Relaxed structures: Pbam PbZrO3(001) on F-43m TiCoSb(100)

1 cell of PbZrO3(001) on 4 of TiCoSb(100), with [100] along [001]; the film is strained by −0.7% and −1.1% in the plane and +0.9% along its normal. The learned potential PET-MAD placed the film on the substrate, for up to three pairs of terminations. DFT then relaxed up to 6 Å on each side of the interface, with the rest of the substrate held and the rest of the film rigid, and the same atoms of each slab alone.

The interface (32 Co, 72 O, 24 Pb, 32 Sb, 32 Ti and 24 Zr atoms), relaxed in r2SCAN+rVV10:
216
Lattice="4.1292 4.1292 0 -8.2583 8.2583 0 0 0 60.48" pbc="T T F"
Co 0.001 6.198 6.541
Co -4.128 10.327 6.541
Sb -0.003 0.21 7.573
Sb -0.001 3.927 7.579
Sb -4.132 4.339 7.573
Sb -4.13 8.056 7.579
Ti -1.872 6.199 7.828
Ti 1.872 6.199 7.825
Ti -6.001 10.328 7.828
Ti -2.257 10.328 7.825
Co -2.065 4.132 9.168
Co 2.064 4.13 9.168
Co -6.194 8.261 9.168
Co -2.065 8.259 9.168
Ti 0.001 0 10.576
Sb 2.065 2.064 10.648
Ti -4.128 4.13 10.576
Ti 0.001 4.131 10.576
Sb -2.064 6.194 10.648
Sb 2.061 6.194 10.647
Ti -4.128 8.261 10.576
Sb -2.068 10.323 10.647
Co 0 2.065 12.07
Co -4.129 6.194 12.07
Co 0 6.194 12.07
Co -4.129 10.323 12.07
Sb 0 0 13.529
Ti -2.065 2.065 13.529
Ti 2.065 2.065 13.529
Sb -4.129 4.129 13.529
Sb 0 4.129 13.529
Ti -6.194 6.194 13.529
Ti -2.065 6.194 13.529
Sb -4.129 8.258 13.529
Co -2.065 4.129 14.989
Co 2.065 4.129 14.989
Co -6.194 8.258 14.989
Co -2.065 8.258 14.989
Ti 0 0 16.449
Sb -2.065 2.065 16.449
Sb 2.065 2.065 16.449
Ti -4.129 4.129 16.449
Ti 0 4.129 16.449
Sb -6.194 6.194 16.449
Sb -2.065 6.194 16.449
Ti -4.129 8.258 16.449
Co 0 2.065 17.909
Co -4.129 6.194 17.909
Co 0 6.194 17.909
Co -4.129 10.323 17.909
Sb 0 0 19.369
Ti -2.065 2.065 19.369
Ti 2.065 2.065 19.369
Sb -4.129 4.129 19.369
Sb 0 4.129 19.369
Ti -6.194 6.194 19.369
Ti -2.065 6.194 19.369
Sb -4.129 8.258 19.369
Co -2.065 4.129 20.829
Co 2.065 4.129 20.829
Co -6.194 8.258 20.829
Co -2.065 8.258 20.829
Ti 0 0 22.289
Sb -2.065 2.065 22.289
Sb 2.065 2.065 22.289
Ti -4.129 4.129 22.289
Ti 0 4.129 22.289
Sb -6.194 6.194 22.289
Sb -2.065 6.194 22.289
Ti -4.129 8.258 22.289
Co 0 2.065 23.749
Co -4.129 6.194 23.749
Co 0 6.194 23.749
Co -4.129 10.323 23.749
Ti -2.06 2.065 25.189
Ti 2.058 2.071 25.198
Sb -4.126 4.127 25.196
Sb -0.007 4.135 25.239
Ti -6.188 6.194 25.188
Ti -2.072 6.2 25.199
Sb -8.255 8.257 25.197
Sb -4.135 8.264 25.24
Co 2.064 4.161 26.641
Co -2.063 8.289 26.64
Co -2.068 4.174 26.67
Co -6.196 8.302 26.671
Ti -0.012 0.06 28.107
Sb 2.077 2.126 28.104
Ti -4.141 4.197 28.104
Sb 2.011 6.224 28.073
Sb -2.048 6.255 28.108
Sb -2.115 10.351 28.071
Ti -0.025 4.212 28.324
Ti -4.153 8.343 28.325
Co -0.034 1.763 29.436
Co -4.159 5.905 29.441
O -0.059 4.529 30.322
O -4.19 8.661 30.327
Zr -2.037 5.083 31.002
Zr 1.933 5.182 30.984
O -6.727 7.227 31.024
Zr -6.171 9.223 30.991
Zr -2.182 9.297 30.98
O -2.565 3.096 31.08
O -0.088 1.222 31.24
O 2.231 3.074 31.349
O -4.192 5.392 31.255
O -1.863 7.224 31.322
Pb -4.142 11.453 32.9
O -1.659 5.092 32.998
O 1.539 5.256 32.995
Pb -3.982 7.2 33.042
Pb -0.099 7.26 32.968
O -5.898 9.104 32.999
O -2.494 9.472 32.985
Pb 0.185 3.133 33.053
O -0.047 0.995 34.75
O -4.163 5.363 34.724
O 1.849 3.13 34.828
O -2.051 7.283 34.807
Zr -2.112 5.17 35.079
Zr 2.07 5.233 35.073
Zr -2.132 9.318 35.075
Zr -6.181 9.354 35.076
O -2.12 3.139 35.267
O -4.164 9.348 35.377
O -0.037 5.203 35.46
O -6.229 7.274 35.458
Pb 0.137 3.349 37.127
O 2.187 4.838 37.126
O -2.26 5.579 37.127
Pb -4.382 7.126 37.127
Pb -0.213 7.069 37.125
O -1.758 9.171 37.126
O -6.572 9.502 37.126
Pb -3.965 11.558 37.128
O -0.037 5.208 38.794
O -6.227 7.273 38.796
O -2.105 3.145 39.003
O -4.167 9.339 39.018
Zr -2.127 5.176 39.187
Zr 2.052 5.244 39.189
Zr -2.13 9.313 39.188
Zr -6.206 9.365 39.188
O -0.07 0.844 39.448
O 1.797 3.113 39.455
O -4.135 5.436 39.453
O -1.875 7.305 39.459
Pb 0.161 3.272 41.26
O -1.646 5.157 41.258
O 1.577 5.258 41.258
Pb -4.306 7.096 41.257
Pb -0.24 7.153 41.257
O -6.191 8.879 41.258
O -2.145 9.795 41.258
Pb -4.037 11.582 41.26
O -0.07 0.845 43.068
O 1.796 3.113 43.061
O -4.135 5.44 43.062
O -1.868 7.304 43.06
Zr -2.127 5.177 43.329
Zr 2.052 5.244 43.328
Zr -2.129 9.313 43.329
Zr -6.205 9.364 43.328
O -2.107 3.145 43.513
O -4.167 9.338 43.497
O -0.037 5.203 43.723
O -6.229 7.274 43.721
Pb 0.137 3.349 45.391
O 2.187 4.838 45.389
O -2.26 5.579 45.39
Pb -4.382 7.126 45.39
Pb -0.213 7.069 45.388
O -1.758 9.171 45.389
O -6.572 9.502 45.389
Pb -3.965 11.558 45.391
O -0.037 5.208 47.057
O -6.227 7.273 47.059
O -2.105 3.145 47.266
O -4.167 9.339 47.281
Zr -2.127 5.176 47.45
Zr 2.052 5.244 47.452
Zr -2.13 9.313 47.451
Zr -6.206 9.365 47.451
O -0.07 0.844 47.711
O 1.797 3.113 47.718
O -4.135 5.436 47.716
O -1.875 7.305 47.722
Pb 0.143 3.256 49.51
O 1.491 5.327 49.49
Pb -4.26 7.087 49.506
Pb -0.228 7.184 49.508
O -6.116 8.8 49.492
Pb -4.057 11.576 49.508
O -1.738 5.237 49.574
O -2.07 9.7 49.576
O -0.105 1.113 50.995
O 2.06 3.077 50.995
Zr 2.064 5.213 51.512
O -4.125 5.751 51.519
O -1.559 7.314 51.518
Zr -6.229 9.374 51.511
Zr -2.086 5.09 51.649
Zr -2.219 9.352 51.648
O -2.455 3.095 51.788
O -4.215 8.984 51.783
O -0.019 4.748 52.032
O -6.691 7.291 52.031
O 1.342 1.494 53.458
O 2.445 4.524 53.458
O -2.276 5.693 53.624
Pb -4.234 6.828 53.598
Pb -0.485 7.204 53.604
O -1.615 9.163 53.624
Pb 0.491 3.523 53.946
Pb -3.787 11.927 53.945

The strained slab of Pbam PbZrO3(001) alone (72 O, 24 Pb and 24 Zr atoms), relaxed in r2SCAN+rVV10:
120
Lattice="4.1292 4.1292 0 -8.2583 8.2583 0 0 0 38.4" pbc="T T F"
O -0.046 5.236 7.513
O -6.231 7.302 7.505
O -2.113 3.175 7.729
O -4.176 9.376 7.73
Zr -2.01 5.178 7.997
Zr 1.919 5.303 7.993
Zr -6.18 9.265 7.992
Zr -2.175 9.469 7.994
O -0.089 1.02 8.172
O 1.931 3.131 8.181
O -4.132 5.322 8.186
O -2.025 7.347 8.179
Pb 0.132 3.112 9.813
Pb -4.111 7.125 9.817
Pb -0.22 7.372 9.813
Pb -4.249 11.605 9.811
O -1.715 5.103 9.935
O 1.627 5.37 9.934
O -6.11 8.971 9.931
O -2.246 9.768 9.933
O -0.075 0.934 11.685
O 1.846 3.145 11.672
O -4.147 5.408 11.674
O -1.938 7.332 11.674
Zr -2.125 5.205 12.016
Zr 2.033 5.273 12.014
Zr -6.21 9.382 12.009
Zr -2.144 9.353 12.012
O -2.115 3.174 12.243
O -4.176 9.368 12.238
O -0.045 5.233 12.395
O -6.238 7.303 12.393
Pb 0.129 3.379 14.062
O 2.179 4.868 14.061
O -2.268 5.609 14.062
Pb -0.221 7.098 14.06
Pb -4.39 7.156 14.062
O -1.766 9.2 14.061
O -6.58 9.531 14.061
Pb -3.973 11.588 14.063
O -0.045 5.238 15.729
O -6.235 7.303 15.731
O -2.113 3.174 15.938
O -4.175 9.369 15.953
Zr -2.135 5.205 16.122
Zr 2.044 5.273 16.124
Zr -2.138 9.343 16.123
Zr -6.214 9.394 16.123
O -0.078 0.874 16.383
O 1.789 3.143 16.39
O -4.143 5.465 16.388
O -1.883 7.335 16.393
Pb 0.153 3.302 18.195
O -1.654 5.187 18.193
O 1.569 5.288 18.193
Pb -4.314 7.125 18.192
Pb -0.248 7.183 18.192
O -6.199 8.909 18.193
O -2.153 9.824 18.193
Pb -4.046 11.611 18.195
O -0.078 0.875 20.003
O 1.788 3.143 19.996
O -4.143 5.469 19.997
O -1.876 7.334 19.995
Zr -2.135 5.206 20.264
Zr 2.044 5.274 20.262
Zr -2.137 9.343 20.264
Zr -6.213 9.394 20.262
O -2.116 3.175 20.448
O -4.175 9.368 20.432
O -0.045 5.233 20.658
O -6.238 7.303 20.656
Pb 0.129 3.379 22.325
O 2.179 4.868 22.324
O -2.268 5.609 22.325
Pb -0.221 7.098 22.323
Pb -4.39 7.156 22.325
O -1.766 9.2 22.324
O -6.58 9.531 22.324
Pb -3.973 11.588 22.326
O -0.045 5.238 23.992
O -6.235 7.303 23.994
O -2.113 3.174 24.201
O -4.175 9.369 24.216
Zr -2.135 5.205 24.385
Zr 2.044 5.273 24.387
Zr -2.138 9.343 24.386
Zr -6.214 9.394 24.386
O -0.078 0.874 24.646
O 1.789 3.143 24.653
O -4.143 5.465 24.651
O -1.883 7.335 24.656
Pb 0.135 3.286 26.445
O 1.483 5.356 26.425
Pb -4.268 7.117 26.441
Pb -0.236 7.213 26.443
O -6.124 8.83 26.427
Pb -4.065 11.606 26.443
O -1.746 5.267 26.509
O -2.078 9.73 26.51
O -0.113 1.143 27.93
O 2.052 3.107 27.93
Zr 2.056 5.242 28.447
Zr -6.237 9.404 28.446
O -4.133 5.78 28.453
O -1.567 7.343 28.453
Zr -2.094 5.12 28.584
Zr -2.227 9.382 28.583
O -2.463 3.125 28.723
O -4.223 9.014 28.718
O -0.027 4.778 28.967
O -6.699 7.321 28.965
O 1.333 1.524 30.393
O 2.436 4.554 30.392
Pb -4.242 6.858 30.533
Pb -0.493 7.234 30.539
O -2.284 5.723 30.559
O -1.623 9.192 30.559
Pb 0.483 3.553 30.881
Pb -3.796 11.956 30.88

The interface (32 Co, 72 O, 24 Pb, 32 Sb, 32 Ti and 24 Zr atoms), relaxed in r2SCAN+rVV10:
216
Lattice="4.1292 4.1292 0 -8.2583 8.2583 0 0 0 60.48" pbc="T T F"
Co 0.001 6.198 6.64
Co -4.128 10.327 6.64
Sb -0.003 0.21 7.672
Sb -0.001 3.927 7.678
Sb -4.132 4.339 7.672
Sb -4.13 8.056 7.678
Ti -1.872 6.199 7.927
Ti 1.872 6.199 7.925
Ti -6.001 10.328 7.927
Ti -2.257 10.328 7.925
Co -2.065 4.132 9.267
Co 2.064 4.13 9.267
Co -6.194 8.261 9.267
Co -2.065 8.259 9.267
Ti 0.001 0 10.675
Sb 2.065 2.064 10.747
Ti -4.128 4.13 10.675
Ti 0.001 4.131 10.676
Sb -2.064 6.194 10.747
Sb 2.061 6.194 10.746
Ti -4.128 8.261 10.676
Sb -2.068 10.323 10.746
Co 0 2.065 12.169
Co -4.129 6.194 12.169
Co 0 6.194 12.169
Co -4.129 10.323 12.169
Sb 0 0 13.629
Ti -2.065 2.065 13.629
Ti 2.065 2.065 13.629
Sb -4.129 4.129 13.629
Sb 0 4.129 13.629
Ti -6.194 6.194 13.629
Ti -2.065 6.194 13.629
Sb -4.129 8.258 13.629
Co -2.065 4.129 15.089
Co 2.065 4.129 15.089
Co -6.194 8.258 15.089
Co -2.065 8.258 15.089
Ti 0 0 16.549
Sb -2.065 2.065 16.549
Sb 2.065 2.065 16.549
Ti -4.129 4.129 16.549
Ti 0 4.129 16.549
Sb -6.194 6.194 16.549
Sb -2.065 6.194 16.549
Ti -4.129 8.258 16.549
Co 0 2.065 18.008
Co -4.129 6.194 18.008
Co 0 6.194 18.008
Co -4.129 10.323 18.008
Sb 0 0 19.468
Ti -2.065 2.065 19.468
Ti 2.065 2.065 19.468
Sb -4.129 4.129 19.468
Sb 0 4.129 19.468
Ti -6.194 6.194 19.468
Ti -2.065 6.194 19.468
Sb -4.129 8.258 19.468
Co -2.065 4.129 20.928
Co 2.065 4.129 20.928
Co -6.194 8.258 20.928
Co -2.065 8.258 20.928
Ti 0 0 22.388
Sb -2.065 2.065 22.388
Sb 2.065 2.065 22.388
Ti -4.129 4.129 22.388
Ti 0 4.129 22.388
Sb -6.194 6.194 22.388
Sb -2.065 6.194 22.388
Ti -4.129 8.258 22.388
Co 0 2.065 23.848
Co -4.129 6.194 23.848
Co 0 6.194 23.848
Co -4.129 10.323 23.848
Ti -2.059 2.06 25.295
Ti 2.057 2.063 25.29
Sb -0.003 4.131 25.296
Ti -2.071 6.193 25.288
Sb -4.135 8.259 25.295
Sb 0.004 8.253 25.34
Ti -2.06 10.316 25.299
Sb -4.127 12.381 25.337
Co 2.063 4.095 26.744
Co -2.069 8.224 26.742
Co -2.062 4.086 26.765
Co -6.196 8.211 26.767
Ti 0.008 4.065 28.207
Sb 2.046 6.138 28.197
Sb -2.025 6.159 28.173
Ti -4.127 8.193 28.199
Sb -6.149 10.288 28.176
Sb -2.091 10.26 28.209
Ti 0.012 8.168 28.431
Ti -4.116 12.302 28.419
Co 0.023 2.358 29.541
Co -4.112 6.489 29.537
O 0.038 7.847 30.428
O -4.084 11.984 30.419
Zr -2.111 3.141 31.091
Zr 2.181 3.109 31.089
Zr -1.97 7.199 31.077
Zr -6.228 7.315 31.101
O -1.578 5.155 31.176
O -5.711 9.294 31.174
O -4.074 7.025 31.34
O 0.051 2.874 31.355
O 1.812 5.171 31.371
O -2.248 9.297 31.46
Pb 0.011 5.078 33.011
O 2.494 2.969 33.094
O -2.422 3.189 33.097
Pb -4.354 5.094 33.131
O -1.584 7.099 33.098
O -6.609 7.332 33.102
Pb -4.059 9.271 33.056
Pb -0.084 1.091 33.195
O 0.023 3.038 34.736
O -1.97 9.243 34.829
O -4.118 7.173 34.942
O 2.202 5.117 35.027
Zr -2.074 3.053 35.172
Zr 2.078 3.07 35.17
Zr -6.195 7.183 35.174
Zr -2.068 7.17 35.172
O -1.884 5.144 35.427
O -6.412 9.213 35.383
O 0.049 7.326 35.51
O -4.153 11.073 35.492
Pb 0.202 1.113 37.235
O -1.605 2.998 37.233
O 1.618 3.099 37.232
Pb -4.265 4.936 37.231
Pb -0.199 4.994 37.231
O -6.15 6.72 37.233
O -2.104 7.635 37.233
Pb -3.997 9.422 37.235
O -1.827 5.145 39.035
O 0.035 7.409 39.036
O -6.421 9.212 39.036
O -4.158 11.073 39.042
Zr -2.086 3.017 39.304
Zr 2.093 3.084 39.302
Zr -6.164 7.205 39.302
Zr -2.088 7.154 39.304
O 2.063 5.114 39.488
O -4.126 7.178 39.471
O 0.004 3.044 39.698
O -2.059 9.243 39.695
Pb 0.178 1.189 41.365
O 2.227 2.678 41.364
O -2.219 3.419 41.364
Pb -0.172 4.909 41.363
Pb -4.341 4.966 41.365
O -1.717 7.011 41.364
O -6.531 7.342 41.364
Pb -3.924 9.399 41.366
O 0.004 3.048 43.032
O -2.057 9.243 43.033
O 2.065 5.114 43.24
O -4.126 7.18 43.256
Zr -2.086 3.016 43.425
Zr 2.093 3.084 43.426
Zr -6.165 7.205 43.426
Zr -2.089 7.154 43.426
O -1.834 5.145 43.696
O 0.035 7.405 43.691
O -6.421 9.212 43.693
O -4.158 11.072 43.686
Pb 0.202 1.113 45.498
O -1.605 2.998 45.496
O 1.618 3.099 45.495
Pb -4.265 4.936 45.494
Pb -0.199 4.994 45.494
O -6.15 6.72 45.496
O -2.104 7.635 45.496
Pb -3.997 9.422 45.498
O -1.827 5.145 47.298
O 0.035 7.409 47.3
O -6.421 9.212 47.299
O -4.158 11.073 47.305
Zr -2.086 3.017 47.567
Zr 2.093 3.084 47.565
Zr -6.164 7.205 47.565
Zr -2.088 7.154 47.567
O -4.126 7.178 47.734
O 2.063 5.114 47.751
O 0.004 3.044 47.961
O -2.059 9.243 47.958
Pb 0.16 1.192 49.614
O 2.253 2.696 49.627
O -2.244 3.406 49.627
Pb -0.156 4.899 49.613
Pb -4.338 4.959 49.613
O -1.713 6.993 49.627
O -6.536 7.363 49.627
Pb -3.919 9.397 49.613
O 0.002 3.049 51.143
O -2.059 9.242 51.146
O 2.064 5.114 51.612
O -4.125 7.18 51.624
Zr -2.071 3.041 51.697
Zr 2.078 3.055 51.696
Zr -6.185 7.188 51.697
Zr -2.064 7.167 51.7
O -1.623 5.174 52.005
O 0.065 7.616 52
O -6.63 9.181 52.001
O -4.188 10.868 51.995
O -1.407 2.945 53.677
O 1.413 3.15 53.676
O -6.096 6.523 53.677
O -2.161 7.831 53.68
Pb 0.178 1.292 53.843
Pb -0.169 4.801 53.843
Pb -4.438 4.946 53.839
Pb -3.821 9.404 53.833

The strained slab of Pbam PbZrO3(001) alone (72 O, 24 Pb and 24 Zr atoms), relaxed in r2SCAN+rVV10:
120
Lattice="4.1292 4.1292 0 -8.2583 8.2583 0 0 0 38.4" pbc="T T F"
O -1.885 5.057 7.727
O -6.26 9.236 7.655
O -4.104 11.206 7.655
O -0.023 7.33 7.754
Zr 2.197 2.964 8.048
Zr -2.045 7.042 8.049
Zr -6.249 7.279 8.043
Zr -2.16 3.038 8.055
O 2 5.075 8.088
O -4.14 7.072 8.078
O 0.003 2.984 8.325
O -2.105 9.209 8.316
Pb 0.013 4.879 9.79
Pb -4.327 5.091 9.765
Pb -3.893 9.212 9.95
Pb 0.001 1.188 9.959
O 2.323 2.75 9.996
O -2.298 3.25 9.995
O -1.856 6.897 9.991
O -6.457 7.396 9.993
O 0.01 3.035 11.595
O -2.05 9.217 11.597
O 2.119 5.089 11.875
O -4.124 7.197 11.902
Zr -2.086 3.016 12.08
Zr 2.091 3.046 12.08
Zr -2.065 7.126 12.074
Zr -6.167 7.167 12.075
O -6.423 9.184 12.343
O -4.154 11.044 12.344
O -1.884 5.114 12.382
O 0.033 7.325 12.374
Pb 0.204 1.083 14.127
O -1.603 2.968 14.125
O 1.62 3.069 14.125
Pb -4.263 4.906 14.124
Pb -0.197 4.964 14.124
O -6.148 6.69 14.125
O -2.102 7.605 14.125
Pb -3.994 9.392 14.127
O -1.825 5.115 15.927
O 0.038 7.379 15.929
O -6.419 9.182 15.929
O -4.156 11.043 15.935
Zr -2.084 2.987 16.196
Zr 2.095 3.054 16.195
Zr -2.086 7.124 16.197
Zr -6.162 7.175 16.195
O 2.065 5.085 16.381
O -4.123 7.149 16.364
O 0.006 3.014 16.59
O -2.057 9.213 16.588
Pb 0.18 1.159 18.258
O 2.23 2.649 18.257
O -2.217 3.389 18.257
Pb -4.339 4.936 18.258
Pb -0.17 4.879 18.256
O -1.715 6.981 18.256
O -6.529 7.312 18.256
Pb -3.922 9.369 18.259
O 0.007 3.018 19.924
O -2.055 9.213 19.926
O 2.068 5.084 20.133
O -4.124 7.15 20.148
Zr -2.084 2.986 20.318
Zr 2.095 3.054 20.319
Zr -2.087 7.124 20.319
Zr -6.163 7.175 20.318
O -1.831 5.115 20.589
O 0.038 7.375 20.583
O -6.418 9.182 20.585
O -4.156 11.042 20.578
Pb 0.204 1.083 22.39
O -1.603 2.968 22.388
O 1.62 3.069 22.388
Pb -4.263 4.906 22.387
Pb -0.197 4.964 22.387
O -6.148 6.69 22.388
O -2.102 7.605 22.388
Pb -3.994 9.392 22.39
O -1.825 5.115 24.19
O 0.038 7.379 24.192
O -6.419 9.182 24.192
O -4.156 11.043 24.198
Zr -2.084 2.987 24.459
Zr 2.095 3.054 24.458
Zr -2.086 7.124 24.459
Zr -6.162 7.175 24.458
O 2.065 5.085 24.644
O -4.123 7.149 24.627
O 0.006 3.014 24.853
O -2.057 9.213 24.851
Pb 0.163 1.162 26.506
O 2.255 2.666 26.519
O -2.242 3.376 26.52
Pb -4.336 4.929 26.505
Pb -0.154 4.87 26.505
O -1.711 6.963 26.52
O -6.533 7.333 26.519
Pb -3.917 9.367 26.506
O 0.004 3.019 28.035
O -2.057 9.212 28.038
O 2.066 5.084 28.504
O -4.123 7.15 28.517
Zr -2.069 3.011 28.59
Zr 2.08 3.025 28.589
Zr -2.061 7.137 28.593
Zr -6.183 7.158 28.59
O -1.621 5.144 28.897
O 0.067 7.586 28.892
O -6.627 9.151 28.893
O -4.186 10.838 28.887
O -1.404 2.915 30.57
O 1.415 3.12 30.569
O -6.094 6.493 30.569
O -2.159 7.801 30.573
Pb 0.18 1.262 30.735
Pb -0.167 4.771 30.735
Pb -4.436 4.916 30.731
Pb -3.818 9.374 30.725

The interface (32 Co, 72 O, 24 Pb, 32 Sb, 32 Ti and 24 Zr atoms), relaxed in r2SCAN+rVV10:
216
Lattice="4.1292 4.1292 0 -8.2583 8.2583 0 0 0 61.44" pbc="T T F"
Co 0.001 6.198 6.896
Co -4.128 10.327 6.896
Sb -0.003 0.21 7.928
Sb -0.001 3.927 7.934
Sb -4.132 4.339 7.928
Sb -4.13 8.056 7.934
Ti -1.872 6.199 8.183
Ti 1.872 6.199 8.181
Ti -6.001 10.328 8.183
Ti -2.257 10.328 8.181
Co -2.065 4.132 9.523
Co 2.064 4.13 9.523
Co -6.194 8.261 9.523
Co -2.065 8.259 9.523
Ti 0.001 0 10.931
Ti -4.128 4.13 10.931
Ti 0.001 4.131 10.932
Ti -4.128 8.261 10.932
Sb 2.065 2.064 11.003
Sb -2.064 6.194 11.003
Sb 2.061 6.194 11.002
Sb -2.068 10.323 11.002
Co 0 2.065 12.425
Co -4.129 6.194 12.425
Co 0 6.194 12.425
Co -4.129 10.323 12.425
Sb 0 0 13.885
Ti -2.065 2.065 13.885
Ti 2.065 2.065 13.885
Sb -4.129 4.129 13.885
Sb 0 4.129 13.885
Ti -6.194 6.194 13.885
Ti -2.065 6.194 13.885
Sb -4.129 8.258 13.885
Co -2.065 4.129 15.345
Co 2.065 4.129 15.345
Co -6.194 8.258 15.345
Co -2.065 8.258 15.345
Ti 0 0 16.805
Sb -2.065 2.065 16.805
Sb 2.065 2.065 16.805
Ti -4.129 4.129 16.805
Ti 0 4.129 16.805
Sb -6.194 6.194 16.805
Sb -2.065 6.194 16.805
Ti -4.129 8.258 16.805
Co 0 2.065 18.264
Co -4.129 6.194 18.264
Co 0 6.194 18.264
Co -4.129 10.323 18.264
Sb 0 0 19.724
Ti -2.065 2.065 19.724
Ti 2.065 2.065 19.724
Sb -4.129 4.129 19.724
Sb 0 4.129 19.724
Ti -6.194 6.194 19.724
Ti -2.065 6.194 19.724
Sb -4.129 8.258 19.724
Co -2.065 4.129 21.184
Co 2.065 4.129 21.184
Co -6.194 8.258 21.184
Co -2.065 8.258 21.184
Ti 0 0 22.644
Sb -2.065 2.065 22.644
Sb 2.065 2.065 22.644
Ti -4.129 4.129 22.644
Ti 0 4.129 22.644
Sb -6.194 6.194 22.644
Sb -2.065 6.194 22.644
Ti -4.129 8.258 22.644
Co 0 2.065 24.104
Co -4.129 6.194 24.104
Co 0 6.194 24.104
Co -4.129 10.323 24.104
Sb 0.002 4.133 25.532
Sb -4.126 8.266 25.547
Sb 0.002 8.252 25.54
Ti -2.053 2.059 25.58
Ti 2.058 2.061 25.585
Ti -6.182 6.196 25.592
Ti -2.073 6.195 25.566
Sb -4.127 12.379 25.554
Co -2.056 4.112 26.988
Co 2.049 4.126 27.002
Co -6.183 8.245 27.012
Co -2.058 8.27 27.003
Ti -0.007 3.983 28.391
Ti -4.099 4.261 28.416
Ti -4.102 8.129 28.429
Ti -0.009 0.102 28.451
Sb -1.897 6.184 28.496
Sb -6.069 10.315 28.548
Sb 1.93 6.188 28.552
Sb -2.156 10.319 28.578
Co -0.016 1.904 29.821
Co -4.069 6.213 29.827
O 0.081 1.581 31.635
Pb 2.302 4.231 31.612
Pb -1.878 4.449 31.594
O -3.675 6.155 31.641
Pb -6.364 8.12 31.613
Pb -2.165 8.09 31.579
O -0.674 6.355 31.741
O -4.165 11.062 31.711
O -0.361 4.149 33.431
O 2.026 5.905 33.419
O -6.139 6.559 33.412
O -3.814 8.36 33.402
Zr 0.01 2.143 33.698
Zr -4.138 6.249 33.73
Zr 0.033 6.277 33.685
Zr -4.128 10.367 33.672
O 2.071 2.217 33.755
O -4.114 4.197 33.807
O 0.04 0.087 34.173
O -2.076 6.276 34.188
O -0.328 2.325 35.747
Pb 2.272 4.342 35.745
Pb -1.878 4.404 35.759
O 0.164 5.886 35.759
O -4.334 6.608 35.764
Pb -2.199 8.123 35.776
Pb -6.413 8.161 35.783
O -3.759 10.239 35.752
O -0.001 0.071 37.422
O -2.065 6.269 37.423
O 2.065 2.133 37.63
O -4.128 4.199 37.646
Zr 0.035 2.16 37.816
Zr -4.154 6.237 37.816
Zr 0.026 6.29 37.816
Zr -4.163 10.369 37.815
O -0.236 4.167 38.075
O 2.033 6.034 38.082
O -6.163 6.492 38.086
O -3.903 8.361 38.081
O 0.049 1.685 39.885
Pb -1.886 4.329 39.888
Pb 2.192 4.399 39.888
O -3.673 6.221 39.886
O -0.459 6.304 39.886
Pb -6.314 8.126 39.884
Pb -2.243 8.19 39.884
O -4.181 10.85 39.886
O -0.235 4.168 41.695
O 2.034 6.033 41.689
O -6.163 6.498 41.688
O -3.899 8.361 41.689
Zr 0.035 2.16 41.955
Zr -4.154 6.237 41.957
Zr 0.026 6.29 41.955
Zr -4.162 10.368 41.957
O 2.065 2.13 42.141
O -4.13 4.2 42.124
O -2.065 6.266 42.348
O -0.006 0.071 42.35
O -0.371 2.295 44.017
Pb -1.909 4.402 44.019
Pb 2.269 4.374 44.018
O 0.163 5.923 44.017
O -4.297 6.608 44.017
Pb -2.212 8.114 44.018
Pb -6.399 8.153 44.016
O -3.759 10.236 44.017
O -0.001 0.071 45.685
O -2.065 6.269 45.686
O 2.065 2.133 45.893
O -4.128 4.199 45.909
Zr 0.035 2.16 46.079
Zr -4.154 6.237 46.079
Zr 0.026 6.29 46.079
Zr -4.163 10.369 46.078
O -0.236 4.167 46.338
O 2.033 6.034 46.345
O -6.163 6.492 46.349
O -3.903 8.361 46.343
O 0.049 1.685 48.148
O -3.673 6.221 48.149
O -0.459 6.304 48.148
Pb -6.314 8.126 48.147
Pb -2.243 8.19 48.147
O -4.181 10.85 48.148
Pb -1.886 4.329 48.151
Pb 2.192 4.399 48.151
O -0.235 4.168 49.958
O 2.034 6.033 49.952
O -6.163 6.498 49.951
O -3.899 8.361 49.952
Zr 0.021 2.161 50.207
Zr -4.152 6.246 50.212
Zr 0.022 6.283 50.212
Zr -4.151 10.37 50.208
O -4.13 4.2 50.33
O 2.065 2.134 50.356
O -0.002 0.071 50.697
O -2.065 6.265 50.698
O -0.208 2.37 52.292
O 0.239 6.068 52.293
O -4.37 6.458 52.293
O -3.916 10.159 52.291
Pb 2.299 4.233 52.417
Pb -2.032 4.432 52.426
Pb -2.103 8.089 52.43
Pb -6.436 8.293 52.411
O 0.002 0.069 53.942
O -2.063 6.261 53.947
Zr -0.017 2.265 54.241
Zr 0.132 6.247 54.245
Zr -4.265 6.279 54.245
Zr -4.113 10.262 54.24
O 2.067 2.13 54.283
O -4.13 4.198 54.288
O -0.148 4.234 54.559
O 2.101 6.117 54.57
O -6.231 6.411 54.574
O -3.977 8.29 54.554
